Relaxed structures: Fm-3m SrF2(111) on Fm-3m SrO(100)

7 cells of SrF2(111) on 8 of SrO(100), with [1-21] along [011]; the film is strained by +3.0% and +1.9% in the plane and −2.1% along its normal. The learned potential PET-MAD placed the film on the substrate, for up to three pairs of terminations. DFT then relaxed up to 6 Å on each side of the interface, with the rest of the substrate held and the rest of the film rigid, and the same atoms of each slab alone.

The interface (84 F, 56 O and 98 Sr atoms), relaxed in r2SCAN+rVV10:
238
Lattice="-7.2816 0 0 -3.6408 -14.5632 0 0 0 50.4" pbc="T T F"
Sr -7.282 -10.922 7.407
Sr -3.641 -10.922 7.407
Sr -7.282 -7.282 7.407
Sr -3.641 -7.282 7.407
Sr -7.282 -3.641 7.407
Sr -3.641 -3.641 7.407
Sr -3.641 0 7.407
Sr 0 0 7.407
O -9.103 -12.747 7.478
O -5.462 -12.747 7.478
O -9.103 -9.106 7.478
O -5.462 -9.106 7.478
O -5.462 -5.466 7.478
O -1.821 -5.466 7.478
O -5.462 -1.825 7.478
O -1.821 -1.825 7.478
Sr -9.102 -12.741 9.957
Sr -5.461 -12.741 9.957
O -7.283 -10.921 9.958
O -3.642 -10.921 9.958
Sr -9.102 -9.1 9.957
Sr -5.461 -9.1 9.957
O -7.283 -7.28 9.958
O -3.642 -7.28 9.958
Sr -5.461 -5.46 9.957
Sr -1.82 -5.46 9.957
O -7.283 -3.639 9.958
O -3.642 -3.639 9.958
Sr -5.461 -1.819 9.957
Sr -1.82 -1.819 9.957
O -3.642 0.001 9.958
O -0.001 0.001 9.958
O -9.102 -12.743 12.538
O -5.461 -12.743 12.538
Sr -7.282 -10.922 12.538
Sr -3.641 -10.922 12.538
O -9.102 -9.102 12.538
O -5.461 -9.102 12.538
Sr -7.282 -7.282 12.538
Sr -3.641 -7.282 12.538
O -5.461 -5.461 12.538
O -1.82 -5.461 12.538
Sr -7.282 -3.641 12.538
Sr -3.641 -3.641 12.538
O -5.461 -1.82 12.538
O -1.82 -1.82 12.538
Sr -3.641 0 12.538
Sr 0 0 12.538
Sr -9.102 -12.743 15.113
Sr -5.461 -12.743 15.113
O -7.282 -10.922 15.113
O -3.641 -10.922 15.113
Sr -9.102 -9.102 15.113
Sr -5.461 -9.102 15.113
O -7.282 -7.282 15.113
O -3.641 -7.282 15.113
Sr -5.461 -5.461 15.113
Sr -1.82 -5.461 15.113
O -7.282 -3.641 15.113
O -3.641 -3.641 15.113
Sr -5.461 -1.82 15.113
Sr -1.82 -1.82 15.113
O -3.641 0 15.113
O 0 0 15.113
O -9.102 -12.743 17.687
O -5.461 -12.743 17.687
Sr -7.282 -10.922 17.687
Sr -3.641 -10.922 17.687
O -9.102 -9.102 17.687
O -5.461 -9.102 17.687
Sr -7.282 -7.282 17.687
Sr -3.641 -7.282 17.687
O -5.461 -5.461 17.687
O -1.82 -5.461 17.687
Sr -7.282 -3.641 17.687
Sr -3.641 -3.641 17.687
O -5.461 -1.82 17.687
O -1.82 -1.82 17.687
Sr -3.641 0 17.687
Sr 0 0 17.687
O -7.254 -14.561 20.226
Sr -9.096 -12.745 20.245
O -3.619 -3.649 20.242
Sr -5.454 -1.82 20.239
Sr -5.47 -12.736 20.262
O -7.264 -10.913 20.252
O -3.658 -10.933 20.296
Sr -9.102 -9.111 20.273
Sr -5.463 -9.093 20.279
O -7.284 -7.271 20.283
O -3.637 -7.292 20.276
Sr -5.46 -5.454 20.267
Sr -1.824 -5.47 20.276
O -7.303 -3.631 20.299
Sr -1.831 -1.825 20.257
O -0.03 -0.002 20.3
O -9.078 -12.799 22.688
O -5.428 -1.785 22.671
Sr -7.285 -14.56 22.773
Sr -3.632 -11.001 22.833
Sr -7.284 -10.891 22.801
O -9.107 -9.19 22.787
Sr -3.639 -7.342 22.825
Sr -7.278 -7.211 22.831
O -5.459 -5.374 22.757
Sr -3.644 -3.661 22.79
Sr -7.273 -3.57 22.827
Sr -7.279 -0.015 22.796
O -5.482 -12.721 22.902
O -5.479 -9.033 22.86
O -1.84 -5.516 22.881
O -1.843 -1.831 22.899
F -6.968 -2.089 25.146
F -7.003 -14.505 25.233
F -3.328 -12.298 25.16
F -6.999 -10.424 25.234
F -3.341 -8.127 25.217
F -6.976 -6.295 25.205
F -3.362 -4.013 25.235
Sr -5.704 -12.457 25.798
Sr -2.061 -1.982 25.789
Sr -9.359 -10.244 25.943
Sr -5.717 -8.344 25.878
Sr -2.073 -6.081 25.853
Sr -9.346 -14.48 25.98
Sr -5.716 -4.159 25.961
F -4.474 -14.492 26.613
F -8.189 -12.416 26.704
F -4.501 -10.331 26.667
F -8.155 -8.246 26.691
F -4.522 -6.17 26.696
F -8.135 -4.088 26.654
F -4.556 -2.005 26.707
F -5.724 -12.428 28.315
F -5.729 -8.27 28.348
F -2.087 -6.147 28.338
F -2.083 -1.996 28.311
F -9.382 -14.489 28.383
F -9.375 -10.313 28.372
F -5.737 -4.102 28.379
Sr -4.527 -14.492 29.132
Sr -8.145 -12.399 29.145
Sr -4.522 -10.345 29.139
Sr -8.154 -8.229 29.143
Sr -4.51 -6.188 29.144
Sr -8.165 -4.077 29.138
Sr -4.504 -2.014 29.146
F -6.94 -14.491 29.928
F -3.299 -12.41 29.928
F -6.94 -10.33 29.928
F -3.299 -8.249 29.928
F -6.94 -6.169 29.928
F -3.299 -4.088 29.928
F -6.94 -2.008 29.928
F -4.519 -14.49 31.615
F -8.16 -12.409 31.615
F -4.519 -10.329 31.615
F -8.16 -8.248 31.615
F -4.519 -6.168 31.615
F -8.16 -4.088 31.615
F -4.519 -2.007 31.615
Sr -6.943 -14.49 32.404
Sr -3.302 -12.409 32.404
Sr -6.943 -10.329 32.404
Sr -3.302 -8.248 32.404
Sr -6.943 -6.168 32.404
Sr -3.302 -4.088 32.404
Sr -6.943 -2.007 32.404
F -9.367 -14.491 33.193
F -5.726 -12.41 33.193
F -9.367 -10.33 33.193
F -5.726 -8.249 33.193
F -2.086 -6.169 33.193
F -5.726 -4.088 33.193
F -2.086 -2.008 33.193
F -6.946 -14.49 34.88
F -3.305 -12.409 34.88
F -6.946 -10.329 34.88
F -3.305 -8.248 34.88
F -6.946 -6.168 34.88
F -3.305 -4.088 34.88
F -6.946 -2.007 34.88
Sr -9.37 -14.49 35.669
Sr -5.729 -12.409 35.669
Sr -9.37 -10.329 35.669
Sr -5.729 -8.248 35.669
Sr -2.088 -6.168 35.669
Sr -5.729 -4.088 35.669
Sr -2.088 -2.007 35.669
F -4.513 -14.491 36.458
F -8.154 -12.41 36.458
F -4.513 -10.33 36.458
F -8.154 -8.249 36.458
F -4.513 -6.169 36.458
F -8.154 -4.088 36.458
F -4.513 -2.008 36.458
F -9.373 -14.49 38.145
F -5.733 -12.409 38.145
F -9.373 -10.329 38.145
F -5.733 -8.248 38.145
F -2.092 -6.168 38.145
F -5.733 -4.088 38.145
F -2.092 -2.007 38.145
Sr -4.521 -14.49 38.936
Sr -8.161 -12.409 38.936
Sr -4.521 -10.329 38.936
Sr -8.161 -8.248 38.936
Sr -4.52 -6.168 38.936
Sr -8.161 -4.087 38.936
Sr -4.521 -2.007 38.936
F -6.939 -14.489 39.732
F -3.299 -12.409 39.732
F -6.939 -10.328 39.732
F -3.298 -8.248 39.732
F -6.939 -6.167 39.732
F -3.299 -4.087 39.732
F -6.939 -2.006 39.732
F -4.521 -14.489 41.39
F -8.162 -12.409 41.39
F -4.521 -10.329 41.39
F -8.162 -8.248 41.39
F -4.521 -6.168 41.39
F -8.162 -4.087 41.39
F -4.521 -2.007 41.39
Sr -6.945 -14.491 42.182
Sr -3.305 -12.41 42.182
Sr -6.945 -10.33 42.182
Sr -3.305 -8.249 42.182
Sr -6.945 -6.169 42.182
Sr -3.305 -4.088 42.182
Sr -6.945 -2.008 42.182
F -9.372 -14.487 42.942
F -5.731 -12.407 42.942
F -9.372 -10.326 42.942
F -5.731 -8.246 42.942
F -2.09 -6.165 42.942
F -5.731 -4.085 42.942
F -2.09 -2.005 42.942

The strained slab of Fm-3m SrF2(111) alone (84 F and 42 Sr atoms), relaxed in r2SCAN+rVV10:
126
Lattice="-7.2816 0 0 -3.6408 -14.5632 0 0 0 32" pbc="T T F"
F -6.943 -14.492 7.094
F -3.304 -12.413 7.093
F -6.944 -10.331 7.094
F -3.303 -8.252 7.093
F -6.944 -6.17 7.093
F -3.303 -4.09 7.094
F -6.945 -2.009 7.093
Sr -9.375 -14.492 7.855
Sr -5.734 -12.411 7.855
Sr -9.374 -10.331 7.855
Sr -5.733 -8.251 7.855
Sr -2.092 -6.17 7.855
Sr -5.734 -4.09 7.855
Sr -2.093 -2.009 7.855
F -4.515 -14.491 8.649
F -8.156 -12.411 8.648
F -4.514 -10.332 8.648
F -8.155 -8.25 8.648
F -4.514 -6.17 8.648
F -8.156 -4.09 8.649
F -4.514 -2.009 8.648
F -9.379 -14.49 10.304
F -5.739 -12.409 10.304
F -9.379 -10.329 10.304
F -5.738 -8.248 10.304
F -2.097 -6.168 10.304
F -5.738 -4.088 10.304
F -2.098 -2.008 10.304
Sr -4.523 -14.489 11.103
Sr -8.163 -12.409 11.102
Sr -4.522 -10.328 11.103
Sr -8.163 -8.248 11.102
Sr -4.522 -6.167 11.102
Sr -8.164 -4.087 11.103
Sr -4.523 -2.006 11.102
F -6.946 -14.489 11.893
F -3.305 -12.409 11.893
F -6.946 -10.328 11.893
F -3.305 -8.248 11.893
F -6.946 -6.167 11.893
F -3.305 -4.087 11.893
F -6.946 -2.006 11.893
F -4.525 -14.488 13.58
F -8.166 -12.408 13.58
F -4.525 -10.327 13.58
F -8.166 -8.247 13.58
F -4.525 -6.166 13.58
F -8.166 -4.086 13.58
F -4.525 -2.005 13.58
Sr -6.949 -14.488 14.369
Sr -3.308 -12.408 14.369
Sr -6.949 -10.327 14.369
Sr -3.308 -8.247 14.369
Sr -6.949 -6.166 14.369
Sr -3.308 -4.086 14.369
Sr -6.949 -2.005 14.369
F -9.373 -14.489 15.158
F -5.732 -12.409 15.158
F -9.373 -10.328 15.158
F -5.732 -8.248 15.158
F -2.092 -6.167 15.158
F -5.732 -4.087 15.158
F -2.092 -2.006 15.158
F -6.952 -14.488 16.845
F -3.311 -12.408 16.845
F -6.952 -10.327 16.845
F -3.311 -8.247 16.845
F -6.952 -6.166 16.845
F -3.311 -4.086 16.845
F -6.952 -2.005 16.845
Sr -9.376 -14.488 17.634
Sr -5.735 -12.408 17.634
Sr -9.376 -10.327 17.634
Sr -5.735 -8.247 17.634
Sr -2.094 -6.166 17.634
Sr -5.735 -4.086 17.634
Sr -2.094 -2.005 17.634
F -4.519 -14.489 18.423
F -8.16 -12.409 18.423
F -4.519 -10.328 18.423
F -8.16 -8.248 18.423
F -4.519 -6.167 18.423
F -8.16 -4.087 18.423
F -4.519 -2.006 18.423
F -9.379 -14.488 20.11
F -5.739 -12.408 20.11
F -9.379 -10.327 20.11
F -5.739 -8.247 20.11
F -2.098 -6.166 20.11
F -5.739 -4.086 20.11
F -2.098 -2.005 20.11
Sr -4.527 -14.488 20.901
Sr -8.167 -12.408 20.901
Sr -4.527 -10.327 20.901
Sr -8.167 -8.247 20.901
Sr -4.527 -6.166 20.901
Sr -8.167 -4.086 20.901
Sr -4.527 -2.005 20.901
F -6.945 -14.487 21.697
F -3.304 -12.407 21.697
F -6.945 -10.326 21.697
F -3.304 -8.246 21.697
F -6.945 -6.166 21.697
F -3.304 -4.085 21.697
F -6.945 -2.005 21.697
F -4.527 -14.488 23.355
F -8.168 -12.407 23.355
F -4.527 -10.327 23.355
F -8.168 -8.246 23.355
F -4.527 -6.166 23.355
F -8.168 -4.085 23.355
F -4.527 -2.005 23.355
Sr -6.951 -14.489 24.147
Sr -3.311 -12.408 24.147
Sr -6.951 -10.328 24.147
Sr -3.311 -8.247 24.147
Sr -6.951 -6.167 24.147
Sr -3.311 -4.087 24.147
Sr -6.951 -2.006 24.147
F -9.378 -14.486 24.907
F -5.737 -12.405 24.907
F -9.378 -10.325 24.907
F -5.737 -8.244 24.907
F -2.096 -6.164 24.907
F -5.737 -4.083 24.907
F -2.096 -2.003 24.907
